Relaxed crystal structures

K2BaAs2 (P42/mnm), relaxed in r2SCAN+rVV10:
{"group": "P4_2/mnm", "cell": {"a": 8.339, "c": 9.618}, "sites": [["K", "4d", 0, 0.5, 0.25], ["K", "4f", 0.3371, 0.3371, 0], ["Ba", "4g", 0.1653, 0.8347, 0], ["As", "8j", 0.109, 0.109, 0.2448]]}

K3NaPd2As4 (Pmmn), relaxed in r2SCAN+rVV10:
{"group": "Pmmn", "origin": 2, "cell": {"a": 6.423, "b": 5.91, "c": 13.548}, "sites": [["Na", "2a", 0.25, 0.25, 0.0471], ["K", "2b", 0.25, 0.75, 0.4525], ["K", "2b", 0.25, 0.75, 0.8591], ["K", "2a", 0.25, 0.25, 0.6799], ["Pd", "4e", 0.25, -0.0003, 0.2342], ["As", "4f", 0.438, 0.25, 0.3541], ["As", "4f", 0.5628, 0.25, 0.8854]]}

K3NaNi2As4 (Pmmn), relaxed in r2SCAN+rVV10:
{"group": "Pmmn", "origin": 2, "cell": {"a": 6.498, "b": 5.619, "c": 13.165}, "sites": [["Na", "2a", 0.25, 0.25, 0.0449], ["K", "2b", 0.25, 0.75, 0.4558], ["K", "2b", 0.25, 0.75, 0.8655], ["K", "2a", 0.25, 0.25, 0.6706], ["Ni", "4e", 0.25, -0.0011, 0.2348], ["As", "4f", 0.4363, 0.25, 0.3427], ["As", "4f", 0.5638, 0.25, 0.8733]]}

K3NaPt2As4 (Pmmn), relaxed in r2SCAN+rVV10:
{"group": "Pmmn", "origin": 2, "cell": {"a": 6.345, "b": 5.991, "c": 13.48}, "sites": [["Na", "2a", 0.25, 0.25, 0.0486], ["K", "2b", 0.25, 0.75, 0.4504], ["K", "2b", 0.25, 0.75, 0.8575], ["K", "2a", 0.25, 0.25, 0.6807], ["Pt", "4e", 0.25, -0.0005, 0.2342], ["As", "4f", 0.4417, 0.25, 0.3532], ["As", "4f", 0.5593, 0.25, 0.8847]]}

K5Na3Pt4As8 (Pmm2), relaxed in r2SCAN+rVV10:
{"group": "Pmm2", "cell": {"a": 6.36, "b": 5.991, "c": 13.038}, "sites": [["Na", "1a", 0, 0, 0.05], ["Na", "1d", 0.5, 0.5, 0.951], ["Na", "1b", 0, 0.5, 0.4469], ["K", "1c", 0.5, 0, 0.5491], ["K", "1c", 0.5, 0, 0.1471], ["K", "1b", 0, 0.5, 0.8519], ["K", "1d", 0.5, 0.5, 0.3354], ["K", "1a", 0, 0, 0.6634], ["Pt", "2g", 0, 0.2514, 0.2425], ["Pt", "2h", 0.5, 0.2516, 0.7592], ["As", "2e", 0.1905, 0, 0.3634], ["As", "2f", 0.191, 0.5, 0.1191], ["As", "2f", 0.3085, 0.5, 0.6338], ["As", "2e", 0.3096, 0, 0.8805]]}

K5Na3Pt4As8 (Pmm2), relaxed in r2SCAN+rVV10:
{"group": "Pmm2", "cell": {"a": 6.248, "b": 5.954, "c": 13.547}, "sites": [["Na", "1a", 0, 0, 0.046], ["Na", "1d", 0.5, 0.5, 0.9484], ["K", "1b", 0, 0.5, 0.4463], ["K", "1c", 0.5, 0, 0.5466], ["Na", "1c", 0.5, 0, 0.1523], ["K", "1b", 0, 0.5, 0.8546], ["K", "1d", 0.5, 0.5, 0.3142], ["K", "1a", 0, 0, 0.6792], ["Pt", "2g", 0, 0.2511, 0.2292], ["Pt", "2h", 0.5, 0.2497, 0.7635], ["As", "2e", 0.1959, 0, 0.3474], ["As", "2f", 0.1937, 0.5, 0.11], ["As", "2f", 0.3053, 0.5, 0.644], ["As", "2e", 0.3069, 0, 0.8828]]}

K5Na3Pt4As8 (Amm2), relaxed in r2SCAN+rVV10:
{"group": "Amm2", "cell": {"a": 10.583, "b": 9.053, "c": 9.066}, "sites": [["K", "2a", 0, 0, 0.1268], ["K", "2a", 0, 0, 0.7834], ["K", "4d", 0, 0.1836, 0.4797], ["K", "2b", 0.5, 0, 0.18], ["Na", "2b", 0.5, 0, 0.8097], ["Na", "4e", 0.5, 0.1812, 0.4979], ["Pt", "8f", 0.2537, 0.2493, 0.2212], ["As", "8f", 0.2702, 0.1385, -0.0302], ["As", "4c", 0.223, 0, 0.3383], ["As", "4c", 0.2845, 0, 0.6057]]}

K3NaPt2As4 (Pc), relaxed in r2SCAN+rVV10:
{"group": "Pc", "cell": {"a": 11.494, "b": 6.195, "c": 6.314, "beta": 98.47}, "sites": [["Na", "2a", 0.2, 1.0069, 0.34], ["K", "2a", 0.2815, 0.4735, 0.6929], ["K", "2a", 0.7065, 1.0442, 0.3092], ["K", "2a", 0.7856, 0.4572, 0.702], ["Pt", "2a", 0.0051, 0.7506, 0.0025], ["Pt", "2a", 0.4931, 0.7493, 0.0129], ["As", "2a", 0.0484, 0.3771, 0.8848], ["As", "2a", 0.9588, 0.1208, 0.1215], ["As", "2a", 0.5412, 0.3719, 0.901], ["As", "2a", 0.4384, 0.1155, 0.1287]]}

K3NaPt2As4 (P-1), relaxed in r2SCAN+rVV10:
{"group": "P-1", "cell": {"a": 11.386, "b": 6.213, "c": 6.338, "alpha": 89.63, "beta": 97.21, "gamma": 91.45}, "sites": [["Na", "2i", 0.0403, 0.7412, 0.6734], ["K", "2i", 0.0323, 0.7587, 0.1876], ["K", "2i", 0.4628, 0.2851, 0.3066], ["K", "2i", 0.4613, 0.215, 0.8119], ["Pt", "2i", 0.2458, -0.0146, 0.0104], ["Pt", "2i", 0.2404, 0.4855, 0.5118], ["As", "2i", 0.2816, 0.6124, 0.8915], ["As", "2i", 0.1949, 0.3472, 0.1385], ["As", "2i", 0.2951, 0.8584, 0.393], ["As", "2i", 0.1977, 0.1084, 0.6238]]}
